Relaxed structures from a DFT study of Cl at the coincidence interface of Mo(110) with bcc Ta(110)

They can include metastable forms and reference structures, such as a clean host or a free molecule. Learned potentials proposed many of the starting structures, and made any amorphous part.

A slab (ClMo54Ta32), relaxed in r2SCAN with the first 17 atoms held:
87
Lattice="8.1857 0 0 -2.7286 7.7175 0 0 0 35.09" pbc="T T F"
Ta 0.708 0.125 13.314
Ta 3.364 1.287 13.292
Ta 6.138 2.074 13.314
Ta 0.764 3.126 13.301
Ta 3.575 4.18 13.314
Ta 6.35 4.964 13.292
Ta 0.819 6.128 13.314
Ta 3.491 6.987 13.344
Mo 4.412 0.63 15.666
Mo 1.676 0.697 15.743
Mo 7.089 0.718 15.71
Mo 3.439 3.192 15.743
Mo 6.141 3.328 15.743
Mo -0.281 5.822 15.743
Mo 2.494 5.797 15.71
Mo 5.173 5.881 15.666
Mo 0.693 3.268 15.888
Cl 5.957 4.676 4.678
Ta 4.882 0.204 6.497
Ta 7.579 1.178 6.526
Ta 2.119 2.155 6.498
Ta 4.813 3.049 6.482
Ta -0.538 4.041 6.468
Ta 2.118 5.018 6.527
Ta 4.794 6.062 6.469
Ta -0.561 7.026 6.518
Ta 0.762 0.212 8.709
Ta 3.486 1.189 8.704
Ta 6.212 2.142 8.709
Ta 0.777 3.11 8.74
Ta 3.502 4.082 8.711
Ta 6.231 5.039 8.667
Ta 0.771 6.017 8.71
Ta 3.485 6.983 8.731
Ta 4.846 0.238 11.019
Ta 7.58 1.184 11.006
Ta 2.124 2.16 11.036
Ta 4.866 3.119 11.012
Ta -0.59 4.077 11.013
Ta 2.138 5.062 11.013
Ta 4.877 6.002 11.003
Ta -0.6 6.97 11.014
Mo 3.432 7.123 17.94
Mo -0.208 1.979 17.964
Mo 2.559 1.951 17.95
Mo 5.264 1.977 17.96
Mo -1.159 4.58 17.954
Mo 1.612 4.551 17.96
Mo 4.328 4.557 17.969
Mo -2.036 7.135 17.963
Mo 0.71 7.112 17.964
Mo 1.612 0.693 20.173
Mo 4.346 0.692 20.177
Mo 7.07 0.697 20.183
Mo 0.704 3.267 20.172
Mo 3.433 3.27 20.173
Mo 6.16 3.266 20.176
Mo -0.204 5.842 20.174
Mo 2.522 5.84 20.183
Mo 5.245 5.843 20.178
Mo -0.207 1.981 22.412
Mo 2.524 1.982 22.409
Mo 5.25 1.984 22.41
Mo -1.115 4.556 22.409
Mo 1.615 4.557 22.412
Mo 4.344 4.556 22.41
Mo -2.023 7.126 22.41
Mo 0.703 7.13 22.41
Mo 3.433 7.128 22.409
Mo 1.616 0.698 24.651
Mo 4.345 0.697 24.652
Mo 7.073 0.699 24.652
Mo 0.705 3.27 24.652
Mo 3.434 3.269 24.651
Mo 6.162 3.271 24.651
Mo -0.205 5.843 24.651
Mo 2.523 5.841 24.652
Mo 5.252 5.843 24.652
Mo -0.203 1.985 26.768
Mo 2.528 1.982 26.772
Mo 5.253 1.984 26.772
Mo -1.118 4.559 26.772
Mo 1.615 4.556 26.768
Mo 4.344 4.556 26.772
Mo -2.023 7.129 26.773
Mo 0.705 7.129 26.772
Mo 3.434 7.129 26.773

A slab (ClMo54Ta32), relaxed in r2SCAN with the first 17 atoms held:
87
Lattice="8.1857 0 0 -2.7286 7.7175 0 0 0 35.09" pbc="T T F"
Ta 0.708 0.125 13.314
Ta 3.364 1.287 13.292
Ta 6.138 2.074 13.314
Ta 0.764 3.126 13.301
Ta 3.575 4.18 13.314
Ta 6.35 4.964 13.292
Ta 0.819 6.128 13.314
Ta 3.491 6.987 13.344
Mo 4.412 0.63 15.666
Mo 1.676 0.697 15.743
Mo 7.089 0.718 15.71
Mo 3.439 3.192 15.743
Mo 6.141 3.328 15.743
Mo -0.281 5.822 15.743
Mo 2.494 5.797 15.71
Mo 5.173 5.881 15.666
Mo 0.693 3.268 15.888
Ta 4.87 0.216 6.508
Ta 7.595 1.196 6.508
Ta 2.14 2.147 6.512
Ta 4.861 3.118 6.508
Ta -0.603 4.088 6.508
Ta 2.129 5.038 6.511
Ta 4.852 6.018 6.506
Ta -0.597 6.977 6.507
Ta 0.761 0.217 8.708
Ta 3.489 1.194 8.711
Ta 6.221 2.144 8.707
Ta 0.768 3.118 8.717
Ta 3.501 4.091 8.711
Ta 6.232 5.042 8.707
Ta 0.776 6.019 8.709
Ta 3.498 6.976 8.706
Ta 4.849 0.235 11.01
Ta 7.58 1.182 11.013
Ta 2.122 2.161 11.03
Ta 4.867 3.119 11.015
Ta -0.585 4.076 11.019
Ta 2.134 5.06 11.021
Ta 4.872 6.006 11.006
Ta -0.598 6.973 11.014
Mo 2.555 1.945 17.95
Mo 3.427 7.117 17.94
Mo -0.212 1.973 17.965
Mo 5.261 1.97 17.96
Mo 1.608 4.545 17.96
Mo -1.163 4.574 17.955
Mo 4.324 4.551 17.969
Mo -2.042 7.129 17.963
Mo 0.706 7.105 17.966
Mo 1.603 0.683 20.173
Mo 4.336 0.683 20.175
Mo 7.065 0.686 20.184
Mo 0.697 3.255 20.172
Mo 3.425 3.259 20.173
Mo 6.152 3.256 20.178
Mo -0.213 5.834 20.172
Mo 2.516 5.829 20.184
Mo 5.238 5.833 20.179
Mo -0.213 1.965 22.416
Mo 2.514 1.969 22.413
Mo 5.244 1.969 22.407
Mo -1.123 4.539 22.407
Mo 1.602 4.548 22.407
Mo 4.331 4.544 22.41
Mo -2.034 7.112 22.414
Mo 0.692 7.117 22.408
Mo 3.418 7.117 22.405
Mo 4.33 0.689 24.65
Mo 3.436 3.262 24.631
Mo 6.155 3.252 24.638
Mo -0.225 5.828 24.649
Mo 2.509 5.827 24.648
Mo 5.238 5.811 24.632
Mo 1.602 0.683 24.664
Mo 7.07 0.675 24.667
Mo 0.704 3.25 24.665
Mo 2.542 1.95 26.814
Mo -0.27 2.005 26.811
Mo 5.235 1.957 26.775
Mo -1.121 4.55 26.773
Mo 1.606 4.546 26.758
Mo 4.339 4.535 26.752
Mo -2.008 7.096 26.815
Mo 0.733 7.084 26.767
Mo 3.418 7.106 26.764
Cl 1.042 1.081 28.723

A slab (ClMo54Ta32), relaxed in r2SCAN with the first 17 atoms held:
87
Lattice="8.1857 0 0 -2.7286 7.7175 0 0 0 35.09" pbc="T T F"
Ta 0.708 0.125 13.314
Ta 3.364 1.287 13.292
Ta 6.138 2.074 13.314
Ta 0.764 3.126 13.301
Ta 3.575 4.18 13.314
Ta 6.35 4.964 13.292
Ta 0.819 6.128 13.314
Ta 3.491 6.987 13.344
Mo 4.412 0.63 15.666
Mo 1.676 0.697 15.743
Mo 7.089 0.718 15.71
Mo 3.439 3.192 15.743
Mo 6.141 3.328 15.743
Mo -0.281 5.822 15.743
Mo 2.494 5.797 15.71
Mo 5.173 5.881 15.666
Mo 0.693 3.268 15.888
Ta 4.869 0.217 6.508
Ta 7.595 1.197 6.508
Ta 2.14 2.147 6.511
Ta 4.861 3.119 6.508
Ta -0.603 4.089 6.508
Ta 2.129 5.038 6.511
Ta 4.852 6.019 6.505
Ta -0.598 6.978 6.507
Ta 0.761 0.218 8.708
Ta 3.489 1.194 8.711
Ta 6.221 2.145 8.707
Ta 0.768 3.119 8.717
Ta 3.5 4.092 8.711
Ta 6.232 5.043 8.707
Ta 0.776 6.019 8.709
Ta 3.497 6.977 8.706
Ta 4.849 0.235 11.01
Ta 7.58 1.182 11.013
Ta 2.121 2.161 11.03
Ta 4.866 3.119 11.015
Ta -0.585 4.076 11.018
Ta 2.134 5.06 11.021
Ta 4.872 6.006 11.006
Ta -0.598 6.974 11.014
Mo 3.432 7.124 17.943
Mo -0.207 1.979 17.965
Mo 2.56 1.952 17.951
Mo 5.265 1.978 17.96
Mo -1.158 4.58 17.955
Mo 1.613 4.552 17.961
Mo 4.329 4.557 17.968
Mo -2.035 7.136 17.963
Mo 0.711 7.112 17.963
Mo 1.613 0.693 20.174
Mo 4.346 0.694 20.178
Mo 7.072 0.695 20.183
Mo 0.706 3.268 20.175
Mo 3.435 3.271 20.174
Mo 6.16 3.268 20.176
Mo -0.205 5.843 20.174
Mo 2.525 5.841 20.182
Mo 5.248 5.843 20.179
Mo -0.208 1.985 22.41
Mo 2.528 1.982 22.41
Mo 5.256 1.982 22.406
Mo -1.116 4.559 22.415
Mo 1.613 4.56 22.41
Mo 4.346 4.557 22.414
Mo -2.021 7.128 22.414
Mo 0.71 7.129 22.406
Mo 3.436 7.129 22.409
Mo 1.621 0.717 24.631
Mo 4.349 0.697 24.649
Mo 0.703 3.276 24.641
Mo 3.423 3.263 24.631
Mo 7.084 0.701 24.651
Mo 6.153 3.278 24.664
Mo 2.528 5.835 24.65
Mo 5.257 5.845 24.667
Mo -0.212 5.854 24.667
Mo -0.209 1.981 26.77
Mo 2.524 1.991 26.751
Mo 5.252 1.982 26.763
Mo -1.059 4.524 26.816
Mo 1.623 4.571 26.771
Mo 4.322 4.576 26.817
Mo -2.047 7.147 26.816
Mo 0.711 7.14 26.764
Mo 3.397 7.16 26.768
Cl 5.816 5.449 28.729

A slab (Mo55Ta32), relaxed in r2SCAN with the first 17 atoms held:
87
Lattice="8.1857 0 0 -2.7286 7.7175 0 0 0 35.09" pbc="T T F"
Ta 0.708 0.125 13.314
Ta 3.364 1.287 13.292
Ta 6.138 2.074 13.314
Ta 0.764 3.126 13.301
Ta 3.575 4.18 13.314
Ta 6.35 4.964 13.292
Ta 0.819 6.128 13.314
Ta 3.491 6.987 13.344
Mo 4.412 0.63 15.666
Mo 1.676 0.697 15.743
Mo 7.089 0.718 15.71
Mo 3.439 3.192 15.743
Mo 6.141 3.328 15.743
Mo -0.281 5.822 15.743
Mo 2.494 5.797 15.71
Mo 5.173 5.881 15.666
Mo 0.693 3.268 15.888
Ta 4.87 0.214 6.508
Ta 7.596 1.195 6.509
Ta 2.14 2.145 6.512
Ta 4.862 3.117 6.508
Ta -0.603 4.087 6.508
Ta 2.13 5.037 6.511
Ta 4.852 6.016 6.505
Ta -0.597 6.977 6.507
Ta 0.762 0.216 8.708
Ta 3.49 1.192 8.712
Ta 6.222 2.143 8.707
Ta 0.769 3.117 8.717
Ta 3.501 4.09 8.711
Ta 6.233 5.041 8.707
Ta 0.776 6.018 8.71
Ta 3.498 6.975 8.706
Ta 4.849 0.234 11.01
Ta 7.581 1.181 11.013
Ta 2.122 2.16 11.031
Ta 4.866 3.118 11.015
Ta -0.585 4.075 11.019
Ta 2.135 5.059 11.021
Ta 4.873 6.005 11.005
Ta -0.598 6.973 11.014
Mo 2.559 1.948 17.946
Mo 3.431 7.12 17.945
Mo -0.209 1.977 17.963
Mo 5.264 1.973 17.959
Mo 1.609 4.548 17.959
Mo -1.163 4.579 17.957
Mo 4.326 4.554 17.971
Mo -2.037 7.133 17.966
Mo 0.71 7.108 17.963
Mo 1.606 0.684 20.17
Mo 4.338 0.69 20.181
Mo 7.067 0.691 20.184
Mo 0.707 3.258 20.177
Mo 3.433 3.269 20.17
Mo 6.157 3.261 20.176
Mo -0.207 5.836 20.174
Mo 2.52 5.836 20.184
Mo 5.243 5.838 20.183
Mo -0.214 1.978 22.408
Mo 2.521 1.975 22.435
Mo 5.25 1.974 22.406
Mo -1.118 4.549 22.411
Mo 4.337 4.544 22.402
Mo 1.606 4.553 22.407
Mo -2.025 7.124 22.402
Mo 0.705 7.121 22.406
Mo 3.429 7.121 22.41
Mo 1.624 0.71 24.624
Mo 7.076 0.702 24.647
Mo 3.416 3.241 24.624
Mo 6.15 3.253 24.647
Mo -0.203 5.847 24.648
Mo 2.512 5.821 24.647
Mo 5.246 5.836 24.624
Mo 4.362 0.674 24.659
Mo 0.677 3.278 24.659
Mo 2.521 1.975 26.72
Mo 5.281 1.949 26.801
Mo -0.243 2.004 26.797
Mo 4.337 4.544 26.802
Mo 1.575 4.57 26.798
Mo -2.028 7.126 26.802
Mo 0.734 7.1 26.801
Mo -1.138 4.564 26.889
Mo 3.446 7.108 26.892
Mo 5.243 5.838 28.588
